Relaxed structures from a DFT study of one Nb atom on free-standing graphene with a divacancy whose 4 rim atoms each carry one H

They can include metastable forms and reference structures, such as a clean host or a free molecule. Learned potentials proposed many of the starting structures, and made any amorphous part.

A slab (C70H4Nb, net moment 3 μB), relaxed in r2SCAN+rVV10:
75
Lattice="14.7285 0 0 -7.3642 12.7552 0 0 0 14" pbc="T T F"
H -6.571 11.437 5.334
H 5.923 12.704 5.348
H -0.304 1.136 6.169
C 7.996 10.956 6.303
C 5.431 12.356 6.256
C 6.726 10.251 6.547
C 5.479 10.937 6.509
C 11.604 0.354 6.634
C 11.655 1.763 6.816
C -5.524 10.267 6.824
C 4.267 10.259 6.839
C 3.043 12.41 6.832
C 7.963 8.146 6.934
C 6.738 8.846 6.867
C 3.047 10.977 6.882
C 9.183 0.362 6.978
C 9.194 1.775 6.992
C 10.428 2.478 6.954
C 12.901 2.459 6.972
C 5.518 8.153 7.009
C 4.282 8.859 7.006
C 9.201 8.871 6.953
C 1.829 10.279 7.034
C -4.321 10.994 7.042
C 6.731 0.359 7.115
C -0.551 1.753 7.055
C 6.742 1.778 7.145
C 7.966 2.485 7.087
C -1.841 3.868 7.128
C 7.97 3.901 7.112
C 10.43 3.893 7.056
C 9.199 4.608 7.092
C 11.657 4.594 7.107
C -3.074 6.017 7.144
C 6.744 6.029 7.115
C 9.2 6.023 7.092
C 5.52 6.739 7.126
C 7.97 6.739 7.052
C 10.427 6.732 7.113
C -4.303 8.153 7.087
C 3.06 8.158 7.132
C -3.08 8.862 7.106
C 1.832 8.863 7.126
C -3.086 10.279 7.098
C -0.626 10.28 7.129
C -1.859 10.99 7.128
C 0.596 10.989 7.076
C -1.862 12.404 7.133
C 0.594 12.407 7.059
C 4.264 0.355 7.214
C 5.514 2.485 7.237
C 5.52 3.907 7.232
C -0.614 4.607 7.243
C 6.745 4.611 7.161
C -0.62 6.022 7.237
C 4.294 6.038 7.22
C -1.849 6.733 7.181
C 3.066 6.746 7.229
C -1.85 8.149 7.157
C 0.604 8.155 7.191
C -0.624 8.861 7.162
C -4.319 12.404 7.221
C 4.293 1.783 7.301
C 0.649 2.516 7.323
C 0.623 3.926 7.331
C 3.073 3.921 7.332
C 1.848 4.631 7.346
C 4.298 4.623 7.272
C 1.841 6.043 7.291
C 0.608 6.739 7.254
C 1.852 1.818 7.421
C 3.076 2.504 7.36
C 1.797 0.359 7.552
Nb 7.139 12.334 7.697
H 1.517 0.093 8.666

A slab (C70H4Nb, net moment 3 μB), relaxed in r2SCAN+rVV10:
75
Lattice="14.7285 0 0 -7.3642 12.7552 0 0 0 14" pbc="T T F"
H 7.889 11.24 5.935
H 5.787 12.451 5.936
H 1.573 0.317 5.971
H -0.514 1.522 5.971
C 1.873 0.424 7.019
C -0.571 1.835 7.02
C 7.932 10.91 6.979
C 5.481 12.325 6.98
C 11.631 0.343 7.32
C 12.878 2.499 7.344
C -5.52 10.245 7.319
C -4.276 12.404 7.344
C 11.655 1.767 7.388
C 6.709 10.222 7.405
C 5.496 10.922 7.406
C -4.299 10.979 7.387
C 1.859 1.823 7.461
C 0.647 2.522 7.461
C 4.282 0.341 7.612
C 10.43 2.474 7.605
C -1.848 3.879 7.611
C 9.205 8.865 7.581
C -3.074 10.271 7.605
C 3.073 12.405 7.583
C 9.203 0.354 7.701
C 4.293 1.773 7.739
C 9.204 1.768 7.697
C 10.429 3.889 7.701
C -0.612 4.605 7.738
C 11.653 4.597 7.713
C -4.296 8.148 7.699
C 7.968 8.139 7.699
C 6.737 8.834 7.714
C -3.073 8.856 7.696
C 4.28 10.252 7.715
C -1.848 10.977 7.702
C 3.063 10.971 7.702
C -1.847 12.391 7.715
C 6.745 0.347 7.78
C 6.749 1.766 7.813
C 3.076 2.492 7.764
C 5.515 2.473 7.848
C 7.972 2.475 7.796
C 0.619 3.911 7.764
C 7.973 3.893 7.836
C 9.2 4.602 7.792
C -3.073 6.016 7.778
C -0.618 6.013 7.848
C 9.202 6.017 7.799
C -1.846 6.729 7.812
C 7.974 6.732 7.822
C 10.429 6.729 7.77
C -1.844 8.143 7.796
C -0.617 8.852 7.837
C -0.616 10.269 7.794
C 1.842 10.272 7.824
C 0.608 10.979 7.801
C 0.612 12.398 7.772
C 3.068 3.896 7.931
C 5.519 3.892 7.936
C 1.839 4.606 7.931
C 6.748 4.601 7.917
C 6.747 6.019 7.918
C 0.609 6.727 7.936
C 0.609 8.145 7.918
C 5.518 8.14 7.889
C 4.289 8.85 7.89
C 1.838 8.854 7.92
C 4.295 4.603 7.991
C 1.837 6.022 7.992
C 4.293 6.019 8.022
C 3.065 6.728 8.022
C 5.52 6.725 7.969
C 3.062 8.144 7.97
Nb 7.352 12.735 8.065

A slab (C70H4Nb, net moment 1 μB), relaxed in r2SCAN+rVV10:
75
Lattice="14.7285 0 0 -7.3642 12.7552 0 0 0 14" pbc="T T F"
H -6.714 11.896 5.418
H 13.74 0.12 5.563
C 7.994 10.858 5.696
C 6.77 10.209 5.76
C 5.512 10.939 5.773
C 5.471 12.328 5.765
C 11.678 0.302 6.05
C 5.531 8.102 6.039
C 7.99 8.107 6.048
C 4.3 8.813 6.039
C 6.76 8.804 5.959
C -5.521 10.236 6.017
C 4.297 10.228 5.956
C 6.768 5.985 6.149
C 5.537 6.695 6.134
C 7.993 6.689 6.126
C 3.078 8.114 6.148
C 9.216 8.816 6.097
C 1.846 10.239 6.138
C 3.077 10.944 6.05
C 3.079 12.36 6.097
C 6.767 0.324 6.241
C 9.219 0.318 6.173
C 6.772 1.74 6.245
C 9.228 1.734 6.183
C 8.001 2.444 6.205
C 10.463 2.44 6.224
C 7.996 3.862 6.203
C 6.771 4.571 6.203
C 9.221 4.57 6.216
C 4.31 5.991 6.219
C 9.219 5.984 6.192
C 3.083 6.699 6.234
C 10.448 6.697 6.227
C -4.285 8.116 6.199
C -3.065 8.832 6.223
C 1.848 8.827 6.176
C -0.609 10.249 6.245
C -3.076 10.258 6.248
C 0.621 10.952 6.198
C 0.627 12.369 6.2
C 11.694 1.73 6.266
C 5.548 2.452 6.307
C 5.545 3.864 6.269
C 10.449 3.859 6.261
C 4.319 4.577 6.299
C 11.665 4.575 6.321
C -3.059 5.994 6.295
C 1.859 5.995 6.343
C -1.83 6.712 6.331
C 0.622 6.71 6.341
C -1.836 8.127 6.27
C 0.62 8.124 6.257
C -0.605 8.833 6.26
C -4.301 10.965 6.25
C -1.836 10.959 6.275
C -1.827 12.373 6.285
C 4.316 0.329 6.392
C 4.321 1.747 6.418
C 3.098 3.877 6.425
C -0.6 6.016 6.419
C 3.105 2.464 6.527
C -1.848 3.861 6.477
C 1.877 4.593 6.455
C -4.28 12.381 6.491
C 12.886 2.444 6.553
C 0.649 3.872 6.577
C -0.6 4.592 6.561
C 1.942 0.368 6.839
C 1.904 1.751 6.782
C 0.652 2.476 6.834
C -0.631 1.854 7.108
H -6.314 12.593 7.127
H 14.084 0.811 7.377
Nb -0.457 3.476 8.582

A slab (C70H4Nb), relaxed in r2SCAN+rVV10:
75
Lattice="14.7285 0 0 -7.3642 12.7552 0 0 0 14" pbc="T T F"
H 8.062 11.368 5.418
H 5.819 12.663 5.412
Nb 0.255 0.439 6.383
C 7.968 11.016 6.516
C 5.556 12.409 6.508
C 6.724 10.252 6.67
C 5.515 10.95 6.666
C 4.295 10.265 6.85
C 11.684 0.368 6.891
C 7.977 8.155 6.921
C 6.741 8.853 6.855
C -5.525 10.303 6.905
C 3.072 10.986 6.91
C 3.095 12.415 6.95
C 9.222 0.363 7.049
C 5.521 6.731 7.048
C 7.979 6.746 7.008
C 3.067 8.148 7.05
C 5.519 8.147 6.957
C 4.294 8.854 6.956
C 9.202 8.888 6.966
C 1.851 10.284 7.004
C 6.761 0.361 7.114
C 6.757 1.778 7.132
C 9.215 1.779 7.067
C 11.676 1.773 7.12
C 7.982 2.488 7.093
C 10.441 2.487 7.102
C 7.981 3.905 7.095
C 10.435 3.906 7.125
C 6.752 4.614 7.104
C 9.206 4.617 7.094
C -3.07 6.037 7.128
C 4.297 6.025 7.124
C 6.75 6.029 7.05
C 9.207 6.034 7.063
C 3.068 6.735 7.127
C 10.43 6.748 7.085
C -4.298 8.169 7.069
C -1.838 8.158 7.114
C 0.618 8.156 7.116
C -3.069 8.87 7.088
C -0.61 8.865 7.11
C 1.845 8.861 7.054
C -3.068 10.286 7.117
C -0.606 10.283 7.1
C -4.304 10.998 7.133
C -1.836 10.991 7.131
C 0.62 10.992 7.058
C -1.831 12.406 7.147
C 0.627 12.408 7.07
C 5.524 2.486 7.206
C 5.525 3.905 7.171
C 4.299 4.611 7.195
C 11.657 4.619 7.151
C -0.611 6.028 7.221
C 1.842 6.03 7.202
C -1.841 6.742 7.152
C 0.617 6.739 7.184
C 4.306 0.354 7.274
C 4.304 1.782 7.318
C -1.849 3.907 7.277
C 3.072 3.901 7.301
C -0.611 4.619 7.327
C 1.841 4.613 7.305
C 3.078 2.495 7.407
C 12.872 2.504 7.376
C 0.62 3.914 7.411
C -4.268 12.401 7.381
C 1.859 1.792 7.693
C 0.62 2.506 7.693
C 1.906 0.347 7.813
C -0.655 1.824 7.809
H 13.934 1.067 8.584
H -6.044 12.606 8.588

A slab (C70H4Nb, net moment 3 μB), relaxed in r2SCAN+rVV10:
75
Lattice="14.7285 0 0 -7.3642 12.7552 0 0 0 14" pbc="T T F"
H -0.675 1.713 5.447
H 8.036 10.87 5.68
Nb 7.095 12.534 6.207
C -0.585 1.862 6.599
C 1.843 1.857 6.944
C 0.653 2.576 6.891
C 7.985 10.837 6.878
C 1.762 0.405 6.983
C 3.076 2.519 7.034
C -4.336 12.406 7.045
C 4.262 0.35 7.054
C 4.289 1.782 7.061
C 5.517 2.477 7.139
C 12.898 2.505 7.05
C 3.077 3.927 7.133
C 0.63 3.956 7.093
C -1.857 12.401 7.14
C 6.742 0.354 7.162
C 9.209 0.357 7.222
C 6.751 1.77 7.164
C 9.214 1.77 7.232
C 11.686 1.774 7.203
C 7.979 2.476 7.223
C 10.444 2.479 7.249
C -1.831 3.902 7.202
C 5.525 3.896 7.208
C -0.606 4.64 7.177
C 1.856 4.643 7.186
C 4.304 4.614 7.217
C -4.307 10.987 7.198
C -1.846 10.99 7.236
C 0.614 12.405 7.215
C 11.666 0.359 7.337
C 7.983 3.89 7.277
C 10.443 3.893 7.307
C 6.753 4.595 7.28
C 9.21 4.598 7.335
C 11.668 4.605 7.335
C -0.61 6.04 7.297
C 1.847 6.048 7.286
C 4.296 6.02 7.307
C 6.752 6.007 7.341
C 3.073 6.739 7.321
C 0.618 6.751 7.317
C 6.734 8.801 7.316
C -5.498 10.232 7.251
C 6.721 10.207 7.269
C -3.071 10.283 7.29
C -0.612 10.284 7.294
C 1.847 10.283 7.342
C 0.614 10.99 7.278
C 3.085 12.41 7.296
C -3.06 6.02 7.398
C 9.213 6.009 7.396
C -1.839 6.744 7.377
C 5.522 6.71 7.356
C 7.981 6.715 7.376
C 10.44 6.722 7.434
C -4.285 8.138 7.443
C 3.065 8.15 7.353
C 5.512 8.117 7.371
C 7.977 8.121 7.352
C -1.838 8.158 7.387
C 0.615 8.162 7.35
C 4.292 8.843 7.364
C 9.216 8.84 7.397
C -3.069 8.866 7.393
C -0.613 8.87 7.351
C 1.843 8.865 7.356
C 4.291 10.253 7.403
C 3.074 10.981 7.375
C 5.532 10.936 7.478
C 5.537 12.389 7.662
H 1.119 0.13 7.856
H 13.413 0.005 8.553

A slab (C70H4Nb, net moment 3 μB), relaxed in r2SCAN+rVV10:
75
Lattice="14.7285 0 0 -7.3642 12.7552 0 0 0 14" pbc="T T F"
H 8.046 11.498 5.29
H 5.843 12.667 5.386
C 7.966 10.998 6.34
Nb 0.19 0.39 6.492
C 6.726 10.229 6.471
C 5.506 10.919 6.538
C 5.523 12.369 6.459
C 7.996 8.144 6.712
C 6.753 8.836 6.652
C 9.221 8.878 6.735
C 4.295 10.242 6.749
C -5.507 10.298 6.666
C 8.001 6.738 6.837
C 5.533 8.132 6.8
C 4.303 8.834 6.835
C 11.686 0.351 6.854
C 6.774 6.023 6.92
C 9.23 6.028 6.9
C 5.543 6.723 6.921
C 10.45 6.743 6.903
C -4.282 8.164 6.862
C -3.054 8.867 6.918
C 1.861 10.274 6.947
C -4.296 10.992 6.916
C 3.081 10.973 6.856
C 3.1 12.402 6.917
C 9.237 0.354 7.025
C 9.238 1.772 7.029
C 8.01 2.485 7.049
C 10.464 2.48 7.042
C 8.007 3.901 7.013
C 10.458 3.901 7.022
C 6.78 4.611 7.018
C 9.232 4.611 6.975
C 11.679 4.618 7.024
C -3.05 6.033 6.974
C 4.32 6.022 7.039
C -1.822 6.739 7.013
C 3.086 6.725 7.038
C 0.631 8.149 7.022
C 3.079 8.136 6.954
C -1.823 8.155 6.977
C -0.598 8.86 7.007
C 1.858 8.852 6.973
C -3.061 10.284 6.965
C -0.598 10.279 7.025
C -1.824 10.988 7.049
C 0.633 10.985 7.015
C 0.646 12.402 7.047
C 6.787 0.358 7.097
C 6.785 1.777 7.106
C 11.697 1.765 7.077
C 5.557 3.904 7.12
C 4.33 4.614 7.146
C -0.594 6.027 7.112
C 1.861 6.024 7.118
C 0.634 6.735 7.086
C -1.803 12.407 7.114
C 4.347 0.36 7.218
C 5.561 2.488 7.169
C -1.828 3.911 7.176
C -0.592 4.62 7.236
C 1.868 4.612 7.233
C -4.252 12.412 7.19
C 4.337 1.78 7.268
C 12.889 2.512 7.332
C 0.642 3.914 7.34
C 3.106 3.911 7.264
C 1.957 0.375 7.425
C 3.12 2.507 7.36
C 1.899 1.792 7.549
C 0.64 2.521 7.633
C -0.647 1.876 7.853
H 7.276 12.337 7.946
H 13.939 1.228 8.709

A slab (C70H4Nb, net moment 3 μB), relaxed in r2SCAN+rVV10:
75
Lattice="14.7285 0 0 -7.3642 12.7552 0 0 0 14" pbc="T T F"
H -6.613 11.691 5.035
H 13.415 0.128 5.077
C 8.017 10.951 5.837
C 5.51 12.413 5.906
C 6.755 10.25 5.986
C 5.527 10.962 6.013
C 6.766 8.845 6.24
C -5.481 10.267 6.196
C 11.669 0.366 6.321
C 8.001 8.145 6.295
C 9.239 8.858 6.303
C 4.307 10.266 6.283
C 8.003 6.739 6.416
C 5.547 8.149 6.365
C -4.27 8.151 6.438
C 4.314 8.861 6.38
C -4.296 10.99 6.438
C 3.085 10.982 6.368
C 3.09 12.413 6.41
C 9.225 0.36 6.523
C 9.231 1.777 6.538
C 11.696 1.769 6.548
C 8.003 3.902 6.546
C 6.777 4.613 6.543
C 9.232 4.611 6.534
C -3.042 6.021 6.547
C 4.322 6.031 6.548
C 6.775 6.029 6.474
C 9.234 6.026 6.479
C 5.549 6.735 6.465
C 10.459 6.731 6.488
C -1.819 8.154 6.532
C 3.087 8.154 6.484
C -3.049 8.865 6.477
C -0.595 8.863 6.546
C 1.863 8.862 6.501
C -3.061 10.284 6.495
C -0.6 10.284 6.545
C 1.863 10.282 6.467
C 0.629 10.991 6.525
C 0.629 12.407 6.545
C 4.296 0.364 6.636
C 6.763 0.36 6.576
C 6.772 1.78 6.587
C 5.549 2.489 6.63
C 8.001 2.488 6.559
C 10.46 2.481 6.555
C 5.551 3.907 6.603
C 10.46 3.899 6.568
C 4.326 4.62 6.618
C 11.688 4.604 6.579
C -0.591 6.025 6.641
C 1.869 6.034 6.619
C -1.818 6.737 6.571
C 0.638 6.74 6.609
C 3.093 6.74 6.552
C 0.634 8.153 6.555
C -1.83 10.992 6.553
C -4.323 12.424 6.642
C -1.835 12.411 6.578
C 4.318 1.782 6.69
C -1.812 3.887 6.682
C 3.101 3.915 6.704
C -0.59 4.615 6.727
C 1.876 4.622 6.699
C 3.104 2.502 6.771
C 12.916 2.473 6.754
C 0.649 3.91 6.789
C 1.839 0.374 6.892
C 1.881 1.793 6.908
C 0.663 2.522 6.959
C -0.576 1.773 7.137
Nb 7.195 12.368 7.271
H -0.663 1.423 8.227
H 6.923 11.893 8.965

A slab (C70H4Nb, net moment 3 μB), relaxed in r2SCAN+rVV10:
75
Lattice="14.7285 0 0 -7.3642 12.7552 0 0 0 14" pbc="T T F"
H 13.266 0.06 5.287
H 0.317 0.28 6.057
C 5.417 12.376 6.15
C 5.502 10.939 6.38
C 6.763 10.214 6.468
C 8.019 10.873 6.591
C 11.634 0.337 6.668
C 6.754 8.8 6.663
C 4.297 10.242 6.675
C 7.991 6.695 6.849
C 5.531 8.111 6.758
C 7.992 8.11 6.754
C 4.305 8.832 6.786
C 9.227 8.81 6.801
C -5.51 10.232 6.827
C 3.068 10.958 6.775
C 3.064 12.383 6.828
C 11.685 1.743 6.916
C 6.763 5.992 6.898
C 9.219 5.991 6.905
C 5.534 6.699 6.874
C 10.448 6.699 6.912
C -4.282 8.114 6.9
C 3.079 8.132 6.898
C 1.849 8.84 6.927
C 1.848 10.257 6.9
C 9.205 0.333 6.979
C 9.215 1.748 6.978
C 7.987 2.455 7.028
C 10.449 2.454 6.954
C 7.991 3.871 6.994
C 10.449 3.869 6.968
C 6.762 4.579 6.994
C 9.218 4.576 6.955
C 11.677 4.579 6.969
C -3.053 5.996 6.953
C -0.602 6.008 7.05
C 4.31 6.004 6.976
C -1.832 6.715 6.986
C 0.628 6.721 7.03
C 3.084 6.721 6.974
C -1.836 8.134 6.982
C 0.623 8.135 6.986
C -3.063 8.842 6.963
C -0.607 8.844 7.002
C -3.072 10.264 7.047
C -0.609 10.258 7.033
C 0.618 10.965 6.996
C 0.615 12.381 7.032
C 6.751 0.334 7.103
C 6.76 1.749 7.104
C 12.903 2.46 7.136
C -1.825 3.87 7.073
C 5.536 3.878 7.089
C -0.598 4.601 7.135
C 4.314 4.594 7.088
C 1.858 6.022 7.05
C -4.303 10.981 7.096
C -1.842 10.967 7.092
C -1.846 12.382 7.146
C 5.53 2.458 7.169
C 0.643 3.915 7.244
C 3.089 3.898 7.201
C 1.866 4.612 7.163
C 4.287 0.331 7.27
C 4.309 1.759 7.292
C 3.089 2.49 7.348
C -4.307 12.377 7.341
C -0.586 1.789 7.534
C 1.868 1.817 7.527
C 0.662 2.528 7.455
Nb 7.119 12.399 7.515
C 1.823 0.358 7.664
H -0.687 1.371 8.609
H 1.43 0.043 8.713

A slab (C70H4Nb, net moment 3 μB), relaxed in r2SCAN+rVV10:
75
Lattice="14.7285 0 0 -7.3642 12.7552 0 0 0 14" pbc="T T F"
H 7.935 11.377 4.955
H 5.948 12.731 5.177
H 1.364 0.4 5.351
C 7.941 10.931 5.953
C 5.478 12.388 6.109
C 1.824 0.458 6.345
C 6.706 10.242 6.313
C -5.519 10.273 6.312
C 5.491 10.953 6.346
C 11.63 0.38 6.445
C -4.308 11.012 6.426
C 9.205 8.884 6.543
C -4.299 12.439 6.473
C 11.66 1.779 6.61
C 7.968 8.161 6.632
C 6.734 8.854 6.623
C -3.08 10.303 6.603
C 3.058 12.431 6.604
C 4.275 0.377 6.692
C 9.197 0.381 6.718
C 9.204 1.795 6.737
C 10.436 2.495 6.714
C 12.916 2.485 6.72
C -4.298 8.175 6.673
C -3.075 8.888 6.676
C 4.276 10.279 6.653
C -1.853 11.011 6.698
C 3.056 11 6.667
C -1.853 12.425 6.73
C 6.739 0.379 6.782
C -0.586 1.803 6.817
C 4.295 1.802 6.828
C 6.748 1.797 6.824
C 1.859 1.853 6.763
C 7.973 2.505 6.809
C -1.833 3.913 6.795
C 7.977 3.919 6.841
C 10.436 3.916 6.77
C 9.208 4.627 6.806
C 11.664 4.626 6.78
C -3.069 6.045 6.794
C 9.207 6.044 6.78
C -1.845 6.763 6.831
C 7.976 6.757 6.772
C 10.431 6.756 6.755
C -1.846 8.18 6.782
C 5.518 8.167 6.804
C -0.622 8.887 6.814
C 4.287 8.879 6.809
C -0.623 10.304 6.769
C 1.836 10.303 6.78
C 0.602 11.012 6.774
C 0.603 12.427 6.764
C 0.622 2.54 6.87
C 3.073 2.526 6.914
C 5.518 2.504 6.88
C 5.524 3.925 6.948
C -0.616 4.639 6.905
C 6.749 4.629 6.903
C 6.748 6.048 6.874
C -0.62 6.059 6.911
C 0.608 6.767 6.949
C 5.523 6.754 6.91
C 0.606 8.181 6.891
C 3.06 8.179 6.909
C 1.836 8.886 6.87
C 3.071 3.941 7.023
C 0.617 3.953 6.955
C 4.298 4.641 7.011
C 1.845 4.651 7.014
C 1.84 6.065 7.003
C 4.295 6.054 6.993
C 3.066 6.765 6.989
Nb 7.294 12.547 7.291
H 7.23 12.235 9.045
